Relaxed structures from a DFT study of the reaction N-H* + InMe3 → N-InMe2* + CH4 (first ligand exchange) on β-Si3N4(0001) with 6.0 NH2 and 6.0 NH per nm²

They can include metastable forms and reference structures, such as a clean host or a free molecule. Learned potentials proposed many of the starting structures, and made any amorphous part.

A slab (C2H50InN69Si45), relaxed in r2SCAN+rVV10 with the first 60 atoms held:
167
Lattice="13.1581 0 0 -6.5791 11.3953 0 0 0 25" pbc="T T F"
H 10.907 0.976 6
H 6.859 1.361 6
H 1.971 1.461 6
H 4.328 4.775 6
H 0.28 5.159 6
H 8.55 5.26 6
H -2.251 8.573 6
H 6.859 8.958 6
H 1.971 9.058 6
H 4.546 1.866 6.36
H -0.657 2.727 6.36
H 9.269 3.005 6.359
H -2.033 5.664 6.36
H 5.922 6.525 6.36
H 2.689 6.803 6.359
H 4.546 9.463 6.36
H -0.657 10.323 6.36
H -3.89 10.602 6.359
N 8.772 0 7.197
Si 10.487 0.212 7.197
Si 7.731 1.379 7.197
Si 1.52 2.207 7.197
N -0.203 2.392 7.197
N 4.609 2.426 7.197
N 8.752 2.779 7.197
N 2.193 3.798 7.197
Si 3.908 4.011 7.197
Si 1.152 5.177 7.197
Si 8.099 6.006 7.197
N -1.97 6.225 7.197
N 6.376 6.191 7.197
N 2.173 6.577 7.197
N -4.386 7.597 7.197
Si -2.672 7.809 7.197
Si 7.731 8.975 7.197
Si 1.52 9.804 7.197
N -0.203 9.989 7.197
N 4.609 10.023 7.197
N -4.406 10.375 7.197
N 4.386 0 8.649
N 10.985 1.02 8.649
N 1.97 1.372 8.649
N 6.783 1.406 8.649
Si 5.059 1.591 8.649
Si -1.152 2.42 8.649
Si 9.251 3.586 8.649
N -2.193 3.799 8.649
N 4.406 4.818 8.649
N 0.203 5.205 8.649
N 8.549 5.171 8.649
Si -1.52 5.389 8.649
Si 5.427 6.218 8.649
Si 2.672 7.384 8.649
N 4.386 7.597 8.649
N -2.173 8.617 8.649
N 1.97 8.969 8.649
N 6.782 9.003 8.649
Si 5.059 9.188 8.649
Si -1.152 10.017 8.649
Si -3.908 11.183 8.649
Si 10.5 0.194 10.101
Si 7.744 1.391 10.099
Si 1.504 2.21 10.098
N -0.218 2.398 10.09
N 4.617 2.413 10.09
N 8.756 2.798 10.094
N 2.193 3.8 10.129
Si 3.914 3.998 10.097
Si 1.158 5.19 10.101
Si 8.086 6.009 10.103
N -1.964 6.213 10.094
N 6.361 6.194 10.097
N 2.183 6.59 10.096
N -4.389 7.602 10.138
Si -2.667 7.799 10.102
Si 7.727 8.989 10.111
Si 1.511 9.805 10.097
N -0.215 9.98 10.093
N 4.618 10.002 10.111
N -4.401 10.387 10.092
N 2.195 11.393 10.126
N 10.981 1.013 11.539
N 1.957 1.375 11.548
Si 5.085 1.577 11.54
Si -1.17 2.41 11.547
Si -3.897 11.205 11.538
N 6.802 1.418 11.551
Si 9.243 3.607 11.558
N -2.195 3.805 11.645
N 4.413 4.797 11.551
N 0.216 5.234 11.558
N 8.528 5.184 11.562
Si -1.506 5.389 11.556
Si 5.412 6.21 11.553
Si 2.678 7.397 11.554
N -2.164 8.595 11.562
N 1.957 8.969 11.554
N 6.792 9.024 11.581
Si 5.057 9.212 11.623
Si -1.155 9.998 11.554
N -2.18 11.388 11.629
N 4.389 7.598 11.657
N -0.147 2.439 12.915
N 4.559 2.426 12.916
N 8.748 2.743 12.944
N -2.025 6.249 12.942
N 6.42 6.223 12.938
N 2.193 6.522 12.949
N -0.146 10.025 12.94
N -4.365 10.333 12.926
Si 10.506 0.215 13.013
Si 7.73 1.375 13.016
Si 1.54 2.211 13.007
Si 3.901 3.993 12.998
Si 1.149 5.161 13.016
Si 8.113 6.011 13.027
Si -2.683 7.823 13.024
Si 7.754 8.987 13.012
Si 1.554 9.836 12.99
N 4.56 10.042 13.011
N 8.783 0.014 13.178
N 2.195 3.799 13.168
N 8.765 7.603 13.197
H 4.152 1.8 13.609
H 9.536 2.642 13.591
H -0.485 3.12 13.595
H -2.445 5.613 13.62
H 2.979 6.419 13.594
H -3.596 10.268 13.593
H -0.473 10.734 13.598
H 5.984 6.73 13.7
N 10.906 1.245 14.345
N 6.723 1.286 14.422
N 2.101 1.385 14.417
N 4.363 4.84 14.411
N 0.15 5.095 14.423
N 8.665 5.185 14.436
H 1.726 7.967 14.381
N -2.242 8.735 14.425
N 2.017 8.942 14.448
H 1.874 0.408 14.52
H 11.886 1.464 14.454
H -1.266 8.968 14.536
N 6.857 9.152 14.528
H 6.053 2.03 14.557
H 8.405 4.216 14.551
H 5.345 4.969 14.596
H -0.534 5.827 14.552
H 6.808 10.138 14.774
In 4.36 9.103 14.959
H 10.519 0.937 15.224
H 7.236 1.103 15.275
H 2 1.889 15.287
H 3.865 4.599 15.255
H 0.63 4.875 15.283
H 8.611 5.701 15.302
H -2.65 8.41 15.29
H 7.335 8.673 15.284
H 1.585 9.364 15.265
H 5.552 6.653 15.775
C 4.744 7.291 16.125
H 3.859 6.677 16.288
C 4.111 10.531 16.632
H 3.205 11.142 16.555
H 4.96 11.206 16.773
H 5.046 7.718 17.086
H 4.013 9.931 17.542

A slab (C2H50InN69Si45), relaxed in r2SCAN+rVV10 with the first 60 atoms held:
167
Lattice="13.1581 0 0 -6.5791 11.3953 0 0 0 25" pbc="T T F"
H 10.907 0.976 6
H 6.859 1.361 6
H 1.971 1.461 6
H 4.328 4.775 6
H 0.28 5.159 6
H 8.55 5.26 6
H -2.251 8.573 6
H 6.859 8.958 6
H 1.971 9.058 6
H 4.546 1.866 6.36
H -0.657 2.727 6.36
H 9.269 3.005 6.359
H -2.033 5.664 6.36
H 5.922 6.525 6.36
H 2.689 6.803 6.359
H 4.546 9.463 6.36
H -0.657 10.323 6.36
H -3.89 10.602 6.359
N 8.772 0 7.197
Si 10.487 0.212 7.197
Si 7.731 1.379 7.197
Si 1.52 2.207 7.197
N -0.203 2.392 7.197
N 4.609 2.426 7.197
N 8.752 2.779 7.197
N 2.193 3.798 7.197
Si 3.908 4.011 7.197
Si 1.152 5.177 7.197
Si 8.099 6.006 7.197
N -1.97 6.225 7.197
N 6.376 6.191 7.197
N 2.173 6.577 7.197
N -4.386 7.597 7.197
Si -2.672 7.809 7.197
Si 7.731 8.975 7.197
Si 1.52 9.804 7.197
N -0.203 9.989 7.197
N 4.609 10.023 7.197
N -4.406 10.375 7.197
N 4.386 0 8.649
N 10.985 1.02 8.649
N 1.97 1.372 8.649
N 6.783 1.406 8.649
Si 5.059 1.591 8.649
Si -1.152 2.42 8.649
Si 9.251 3.586 8.649
N -2.193 3.799 8.649
N 4.406 4.818 8.649
N 0.203 5.205 8.649
N 8.549 5.171 8.649
Si -1.52 5.389 8.649
Si 5.427 6.218 8.649
Si 2.672 7.384 8.649
N 4.386 7.597 8.649
N -2.173 8.617 8.649
N 1.97 8.969 8.649
N 6.782 9.003 8.649
Si 5.059 9.188 8.649
Si -1.152 10.017 8.649
Si -3.908 11.183 8.649
Si 10.5 0.194 10.1
Si 7.744 1.391 10.098
Si 1.504 2.21 10.098
N -0.218 2.398 10.09
N 4.617 2.412 10.089
N 8.756 2.798 10.094
N 2.193 3.8 10.129
Si 3.914 3.998 10.097
Si 1.159 5.191 10.102
Si 8.086 6.009 10.102
N -1.963 6.214 10.094
N 6.361 6.194 10.097
N 2.184 6.591 10.096
N -4.389 7.602 10.138
Si -2.667 7.798 10.102
Si 7.726 8.989 10.111
Si 1.511 9.806 10.097
N -0.215 9.98 10.093
N 4.619 10.002 10.111
N -4.402 10.387 10.092
N 2.195 11.393 10.126
N 10.98 1.015 11.538
N 1.957 1.376 11.548
N 6.8 1.417 11.549
Si 5.084 1.575 11.538
Si -1.17 2.41 11.547
Si -3.9 11.205 11.54
Si 9.244 3.607 11.558
N -2.194 3.805 11.645
N 4.414 4.797 11.55
N 0.218 5.235 11.559
N 8.53 5.184 11.56
Si -1.504 5.389 11.557
Si 5.413 6.21 11.554
Si 2.678 7.398 11.555
N -2.164 8.594 11.561
N 1.957 8.97 11.556
N 6.792 9.021 11.581
Si 5.057 9.213 11.624
Si -1.156 9.998 11.553
N -2.183 11.386 11.628
N 4.389 7.599 11.659
N -0.147 2.437 12.916
N 4.557 2.423 12.912
N 8.747 2.743 12.943
N -2.022 6.249 12.943
N 6.422 6.221 12.938
N -0.148 10.026 12.939
N -4.373 10.334 12.929
Si 10.505 0.218 13.012
Si 7.728 1.377 13.014
Si 1.54 2.212 13.008
Si 3.902 3.992 12.997
Si 1.15 5.162 13.019
Si 8.115 6.009 13.027
N 2.193 6.525 12.952
Si -2.681 7.823 13.024
Si 7.752 8.983 13.012
Si 1.553 9.838 12.99
N 4.561 10.046 13.011
N 8.781 0.017 13.177
N 2.197 3.8 13.169
N 8.767 7.602 13.196
H 4.15 1.797 13.605
H 9.536 2.639 13.588
H -0.486 3.114 13.599
H -2.445 5.612 13.618
H 2.979 6.426 13.597
H -3.606 10.274 13.599
H -0.475 10.734 13.598
H 5.983 6.717 13.706
N 10.899 1.251 14.344
N 6.719 1.29 14.419
N 2.106 1.392 14.419
N 4.376 4.829 14.41
N 0.152 5.095 14.426
N 8.671 5.183 14.433
H 1.732 7.977 14.395
N -2.241 8.736 14.425
H 1.863 0.422 14.548
H 11.879 1.458 14.469
H 6.047 2.033 14.547
H -1.266 8.971 14.535
N 2.016 8.954 14.453
N 6.852 9.135 14.53
H 8.415 4.214 14.554
H 5.359 4.951 14.593
H -0.534 5.824 14.556
H 6.81 10.118 14.786
In 4.367 9.111 14.961
H 10.495 0.95 15.218
H 7.228 1.112 15.274
H 2.046 1.916 15.28
H 3.876 4.6 15.256
H 0.634 4.877 15.286
H 8.651 5.7 15.299
H -2.646 8.409 15.291
H 7.33 8.646 15.28
H 1.582 9.38 15.267
H 5.469 6.639 15.833
C 4.639 7.279 16.126
H 3.738 6.67 16.192
C 4.19 10.546 16.636
H 3.273 11.143 16.609
H 5.033 11.236 16.724
H 4.856 7.68 17.119
H 4.154 9.954 17.555

A slab (C2H50InN69Si45), relaxed in r2SCAN+rVV10 with the first 60 atoms held:
167
Lattice="13.1581 0 0 -6.5791 11.3953 0 0 0 25" pbc="T T F"
H 10.907 0.976 6
H 6.859 1.361 6
H 1.971 1.461 6
H 4.328 4.775 6
H 0.28 5.159 6
H 8.55 5.26 6
H -2.251 8.573 6
H 6.859 8.958 6
H 1.971 9.058 6
H 4.546 1.866 6.36
H -0.657 2.727 6.36
H 9.269 3.005 6.359
H -2.033 5.664 6.36
H 5.922 6.525 6.36
H 2.689 6.803 6.359
H 4.546 9.463 6.36
H -0.657 10.323 6.36
H -3.89 10.602 6.359
N 8.772 0 7.197
Si 10.487 0.212 7.197
Si 7.731 1.379 7.197
Si 1.52 2.207 7.197
N -0.203 2.392 7.197
N 4.609 2.426 7.197
N 8.752 2.779 7.197
N 2.193 3.798 7.197
Si 3.908 4.011 7.197
Si 1.152 5.177 7.197
Si 8.099 6.006 7.197
N -1.97 6.225 7.197
N 6.376 6.191 7.197
N 2.173 6.577 7.197
N -4.386 7.597 7.197
Si -2.672 7.809 7.197
Si 7.731 8.975 7.197
Si 1.52 9.804 7.197
N -0.203 9.989 7.197
N 4.609 10.023 7.197
N -4.406 10.375 7.197
N 4.386 0 8.649
N 10.985 1.02 8.649
N 1.97 1.372 8.649
N 6.783 1.406 8.649
Si 5.059 1.591 8.649
Si -1.152 2.42 8.649
Si 9.251 3.586 8.649
N -2.193 3.799 8.649
N 4.406 4.818 8.649
N 0.203 5.205 8.649
N 8.549 5.171 8.649
Si -1.52 5.389 8.649
Si 5.427 6.218 8.649
Si 2.672 7.384 8.649
N 4.386 7.597 8.649
N -2.173 8.617 8.649
N 1.97 8.969 8.649
N 6.782 9.003 8.649
Si 5.059 9.188 8.649
Si -1.152 10.017 8.649
Si -3.908 11.183 8.649
Si 10.49 0.198 10.1
Si 7.738 1.385 10.101
Si 1.508 2.209 10.104
N -0.219 2.396 10.099
N 4.613 2.41 10.093
N 8.76 2.789 10.093
N 2.191 3.801 10.138
Si 3.915 3.997 10.102
Si 1.16 5.194 10.101
Si 8.085 6.006 10.1
N -1.961 6.208 10.099
N 6.362 6.185 10.093
N 2.181 6.592 10.091
N -4.386 7.596 10.128
Si -2.665 7.796 10.099
Si 7.739 8.989 10.101
Si 1.505 9.802 10.112
N -0.22 9.987 10.094
N 4.62 10.012 10.093
N -4.401 10.393 10.096
N 2.193 11.393 10.126
Si 2.681 7.42 11.539
N 10.986 0.998 11.558
N 1.951 1.385 11.564
N 6.793 1.413 11.551
Si 5.074 1.579 11.551
Si -1.17 2.403 11.554
Si 9.239 3.595 11.556
N 4.414 4.793 11.556
N 0.219 5.232 11.571
N 8.534 5.173 11.554
Si -1.508 5.383 11.56
Si 5.415 6.202 11.552
N 4.398 7.6 11.629
N -2.166 8.592 11.551
N 1.947 8.974 11.567
N 6.798 9.02 11.555
Si 5.081 9.185 11.552
Si -1.161 10.002 11.557
Si -3.916 11.201 11.561
N -2.197 11.39 11.646
N 10.962 3.796 11.657
N -0.154 2.42 12.932
N 4.557 2.444 12.927
N 8.745 2.712 12.934
N 6.419 6.215 12.933
N 2.23 6.519 12.907
N -0.163 10 12.937
N 4.562 10.037 12.94
N -4.413 10.326 12.942
Si 10.462 0.209 13.013
Si 7.718 1.34 13.018
Si 1.54 2.209 13.034
Si 3.912 4.019 13.027
Si 1.198 5.182 12.998
Si 8.109 6.007 13.012
N -2.025 6.238 12.961
Si -2.688 7.832 13.015
Si 7.721 8.959 13.02
Si 1.53 9.759 13.081
N 2.193 3.801 13.211
N 8.77 7.593 13.171
N 2.187 11.378 13.173
H 4.184 1.811 13.631
H 9.491 2.69 13.627
H -2.557 5.615 13.577
H 2.978 6.522 13.598
H 6.076 6.886 13.62
H 4.125 9.395 13.604
H -3.651 10.271 13.619
H -0.515 10.654 13.633
H -0.629 2.829 13.726
H -0.637 5.86 14.259
N 10.93 1.093 14.437
N 6.721 1.282 14.424
N 2.07 1.385 14.446
N 4.373 4.899 14.419
N 8.687 5.173 14.415
N -2.273 8.758 14.404
N 6.723 8.872 14.426
N 0.296 5.497 14.492
N 2.025 8.944 14.495
H 1.802 0.426 14.604
H 6.085 2.044 14.603
H 8.358 4.228 14.556
H 5.343 5.117 14.581
H -1.296 8.959 14.557
H 6.034 9.596 14.565
H 11.917 1.09 14.659
H 0.197 4.721 15.137
H 2.319 9.653 15.164
H 10.397 0.822 15.253
H 7.178 0.968 15.268
H 2.146 1.921 15.297
H 3.859 4.748 15.272
H 8.633 5.711 15.269
H -2.697 8.43 15.261
H 7.208 8.648 15.283
In 1.251 7.339 15.68
H 3.855 6.68 16.406
H -1.352 7.149 16.649
C 2.882 6.472 16.849
H -0.827 8.831 16.842
C -0.508 7.79 16.912
H 2.776 5.393 16.993
H 2.845 6.929 17.841
H -0.241 7.587 17.952

A slab (C2H50InN69Si45), relaxed in r2SCAN+rVV10 with the first 60 atoms held:
167
Lattice="13.1581 0 0 -6.5791 11.3953 0 0 0 25" pbc="T T F"
H 10.907 0.976 6
H 6.859 1.361 6
H 1.971 1.461 6
H 4.328 4.775 6
H 0.28 5.159 6
H 8.55 5.26 6
H -2.251 8.573 6
H 6.859 8.958 6
H 1.971 9.058 6
H 4.546 1.866 6.36
H -0.657 2.727 6.36
H 9.268 3.005 6.359
H -2.033 5.664 6.36
H 5.922 6.525 6.36
H 2.69 6.803 6.359
H 4.546 9.463 6.36
H -0.657 10.323 6.36
H -3.89 10.602 6.359
N 8.772 0 7.197
Si 10.487 0.212 7.197
Si 7.731 1.378 7.197
Si 1.52 2.207 7.197
N -0.203 2.392 7.197
N 4.609 2.426 7.197
N 8.752 2.779 7.197
N 2.193 3.798 7.197
Si 3.908 4.011 7.197
Si 1.152 5.177 7.197
Si 8.099 6.006 7.197
N -1.97 6.225 7.197
N 6.376 6.19 7.197
N 2.173 6.577 7.197
N -4.386 7.597 7.197
Si -2.672 7.809 7.197
Si 7.731 8.975 7.197
Si 1.52 9.804 7.197
N -0.203 9.989 7.197
N 4.609 10.023 7.197
N -4.406 10.375 7.197
N 4.386 0 8.649
N 10.985 1.02 8.649
N 1.97 1.372 8.649
N 6.782 1.406 8.649
Si 5.059 1.591 8.649
Si -1.152 2.42 8.649
Si 9.251 3.586 8.649
N -2.193 3.798 8.649
N 4.406 4.818 8.649
N 0.203 5.205 8.649
N 8.549 5.171 8.649
Si -1.52 5.39 8.649
Si 5.427 6.218 8.649
Si 2.672 7.384 8.649
N 4.386 7.597 8.649
N -2.173 8.617 8.649
N 1.97 8.969 8.649
N 6.782 9.003 8.649
Si 5.059 9.188 8.649
Si -1.152 10.017 8.649
Si -3.908 11.183 8.649
Si 10.499 0.194 10.101
Si 7.744 1.391 10.099
Si 1.504 2.211 10.098
N -0.218 2.398 10.091
N 4.617 2.413 10.09
N 8.756 2.799 10.095
N 2.192 3.8 10.129
Si 3.914 3.998 10.098
Si 1.158 5.19 10.102
Si 8.086 6.009 10.103
N -1.964 6.213 10.095
N 6.361 6.194 10.097
N 2.184 6.59 10.096
N -4.389 7.602 10.139
Si -2.667 7.799 10.103
Si 7.726 8.989 10.111
Si 1.51 9.806 10.097
N -0.215 9.98 10.093
N 4.618 10.002 10.112
N -4.402 10.387 10.092
N 2.195 11.393 10.126
N 10.981 1.013 11.54
N 1.958 1.376 11.548
Si 5.085 1.578 11.54
Si -1.169 2.409 11.549
Si -3.898 11.206 11.539
N 6.801 1.418 11.551
Si 9.243 3.606 11.559
N -2.194 3.804 11.647
N 4.413 4.797 11.55
N 0.216 5.234 11.558
N 8.529 5.184 11.562
Si -1.506 5.389 11.557
Si 5.412 6.21 11.553
Si 2.678 7.397 11.554
N -2.164 8.595 11.562
N 1.956 8.968 11.554
N 6.792 9.024 11.582
Si 5.057 9.213 11.623
Si -1.156 9.999 11.554
N -2.181 11.389 11.629
N 4.389 7.598 11.657
N -0.146 2.434 12.918
N 4.561 2.428 12.916
N 8.748 2.741 12.944
N -2.026 6.25 12.943
N 6.42 6.223 12.938
N 2.193 6.521 12.948
N -0.148 10.026 12.939
N -4.368 10.335 12.927
Si 10.505 0.215 13.014
Si 7.729 1.374 13.016
Si 1.542 2.211 13.007
Si 3.902 3.994 12.998
Si 1.149 5.16 13.016
Si 8.113 6.011 13.028
Si -2.683 7.824 13.025
Si 7.753 8.988 13.013
Si 1.552 9.835 12.99
N 4.559 10.042 13.011
N 8.782 0.013 13.178
N 2.196 3.799 13.168
N 8.764 7.604 13.198
H 4.152 1.8 13.607
H 9.536 2.639 13.591
H -0.483 3.114 13.599
H -2.448 5.614 13.619
H 2.978 6.421 13.593
H -3.601 10.275 13.597
H -0.474 10.735 13.598
H 5.983 6.729 13.701
N 10.902 1.242 14.349
N 6.724 1.285 14.423
N 2.115 1.392 14.417
N 4.364 4.84 14.412
N 0.15 5.094 14.423
N 8.666 5.185 14.435
H 1.719 7.962 14.375
N -2.242 8.736 14.425
N 2.013 8.936 14.445
H 1.876 0.422 14.548
H 11.882 1.46 14.465
H -0.536 5.824 14.55
H -1.266 8.972 14.534
N 6.854 9.156 14.528
H 6.053 2.029 14.558
H 8.409 4.215 14.55
H 5.345 4.968 14.599
H 6.803 10.142 14.768
In 4.357 9.102 14.957
H 10.508 0.937 15.225
H 7.237 1.102 15.275
H 2.058 1.917 15.278
H 3.862 4.606 15.255
H 0.633 4.88 15.284
H 8.62 5.7 15.302
H -2.646 8.408 15.291
H 7.333 8.681 15.286
H 1.586 9.358 15.264
H 5.556 6.655 15.785
C 4.745 7.294 16.129
H 3.859 6.681 16.288
H 3.143 11.123 16.53
C 4.05 10.518 16.631
H 4.887 11.198 16.809
H 5.04 7.724 17.091
H 3.928 9.91 17.532

A slab (C2H50InN69Si45), relaxed in r2SCAN+rVV10 with the first 60 atoms held:
167
Lattice="13.1581 0 0 -6.5791 11.3953 0 0 0 25" pbc="T T F"
H 10.907 0.976 6
H 6.859 1.361 6
H 1.971 1.461 6
H 4.328 4.775 6
H 0.28 5.159 6
H 8.55 5.26 6
H -2.251 8.573 6
H 6.859 8.958 6
H 1.971 9.058 6
H 4.546 1.866 6.36
H -0.657 2.727 6.36
H 9.268 3.005 6.359
H -2.033 5.664 6.36
H 5.922 6.525 6.36
H 2.69 6.803 6.359
H 4.546 9.463 6.36
H -0.657 10.323 6.36
H -3.89 10.602 6.359
N 8.772 0 7.197
Si 10.487 0.212 7.197
Si 7.731 1.378 7.197
Si 1.52 2.207 7.197
N -0.203 2.392 7.197
N 4.609 2.426 7.197
N 8.752 2.779 7.197
N 2.193 3.798 7.197
Si 3.908 4.011 7.197
Si 1.152 5.177 7.197
Si 8.099 6.006 7.197
N -1.97 6.225 7.197
N 6.376 6.19 7.197
N 2.173 6.577 7.197
N -4.386 7.597 7.197
Si -2.672 7.809 7.197
Si 7.731 8.975 7.197
Si 1.52 9.804 7.197
N -0.203 9.989 7.197
N 4.609 10.023 7.197
N -4.406 10.375 7.197
N 4.386 0 8.649
N 10.985 1.02 8.649
N 1.97 1.372 8.649
N 6.782 1.406 8.649
Si 5.059 1.591 8.649
Si -1.152 2.42 8.649
Si 9.251 3.586 8.649
N -2.193 3.798 8.649
N 4.406 4.818 8.649
N 0.203 5.205 8.649
N 8.549 5.171 8.649
Si -1.52 5.39 8.649
Si 5.427 6.218 8.649
Si 2.672 7.384 8.649
N 4.386 7.597 8.649
N -2.173 8.617 8.649
N 1.97 8.969 8.649
N 6.782 9.003 8.649
Si 5.059 9.188 8.649
Si -1.152 10.017 8.649
Si -3.908 11.183 8.649
N 8.772 -0.001 10.133
Si 10.492 0.2 10.102
Si 7.738 1.39 10.103
Si 1.505 2.208 10.102
N -0.219 2.392 10.095
N 4.617 2.413 10.095
N 8.76 2.792 10.095
N 2.193 3.799 10.133
Si 3.915 3.998 10.102
Si 1.159 5.189 10.102
Si 8.085 6.006 10.103
N -1.962 6.212 10.095
N 6.36 6.19 10.095
N 2.181 6.591 10.094
N -4.386 7.597 10.133
Si -2.665 7.798 10.102
Si 7.738 8.987 10.102
Si 1.506 9.803 10.107
N -0.219 9.989 10.093
N 4.617 10.01 10.094
N -4.4 10.389 10.094
N 4.384 0.001 11.645
N 10.993 1 11.558
N 1.95 1.374 11.556
N 6.796 1.422 11.557
Si 5.076 1.586 11.555
Si -1.164 2.408 11.556
Si 9.245 3.6 11.558
N 10.964 3.798 11.649
N 4.414 4.798 11.557
N 0.216 5.22 11.557
N 8.531 5.174 11.558
Si -1.505 5.385 11.556
Si 5.417 6.206 11.556
Si 2.666 7.403 11.554
N 4.386 7.596 11.647
N -2.167 8.6 11.556
N 1.946 8.973 11.563
N 6.794 9.018 11.557
Si 5.074 9.182 11.554
Si -1.163 10.008 11.554
Si -3.912 11.198 11.555
N -0.155 2.427 12.936
N 4.56 2.449 12.938
N 8.753 2.723 12.94
N -2.019 6.249 12.938
N 6.422 6.221 12.938
N 2.197 6.501 12.931
N -0.161 10.032 12.933
N 4.552 10.043 12.936
N -4.402 10.32 12.938
Si 10.474 0.225 13.021
Si 7.722 1.361 13.023
Si 1.537 2.206 13.019
Si 3.899 4.021 13.017
Si 1.146 5.154 13.017
Si 8.117 6.007 13.021
Si -2.68 7.824 13.019
Si 7.725 8.959 13.018
Si 1.532 9.805 13.044
N 8.772 0.002 13.193
N 2.195 3.793 13.186
N -4.386 7.597 13.187
H 4.142 1.815 13.618
H 9.51 2.681 13.623
H -0.494 3.105 13.618
H -2.434 5.617 13.621
H 2.972 6.421 13.59
H 6.081 6.896 13.621
H 4.131 9.404 13.609
H -3.644 10.274 13.618
H -0.507 10.705 13.616
H 1.847 7.937 14.312
N 10.946 1.121 14.42
N 6.71 1.296 14.423
N 2.095 1.372 14.428
N 4.339 4.927 14.427
N 0.148 5.099 14.427
N 8.675 5.174 14.429
N -2.23 8.723 14.427
N 2.006 8.935 14.438
N 6.72 8.9 14.428
H 11.927 1.341 14.517
H -0.516 5.85 14.549
H -1.245 8.922 14.541
H 6.064 9.661 14.541
H 1.785 0.42 14.558
H 6.042 2.041 14.552
H 8.364 4.223 14.561
H 5.321 5.125 14.556
H 10.547 0.802 15.291
H 7.185 1.065 15.283
H 2.024 1.906 15.283
H 3.914 4.59 15.28
H 0.654 4.913 15.282
H 8.61 5.708 15.284
H -2.642 8.382 15.284
H 7.232 8.726 15.282
H 8.871 0.751 16.421
In 2.2 9.377 16.418
H 3.072 6.885 16.988
C 2.297 11.387 17.201
H 1.363 6.992 17.422
C 2.325 7.503 17.49
H 9.775 0.113 17.806
H 8.015 0.158 17.852
H 2.591 7.613 18.54
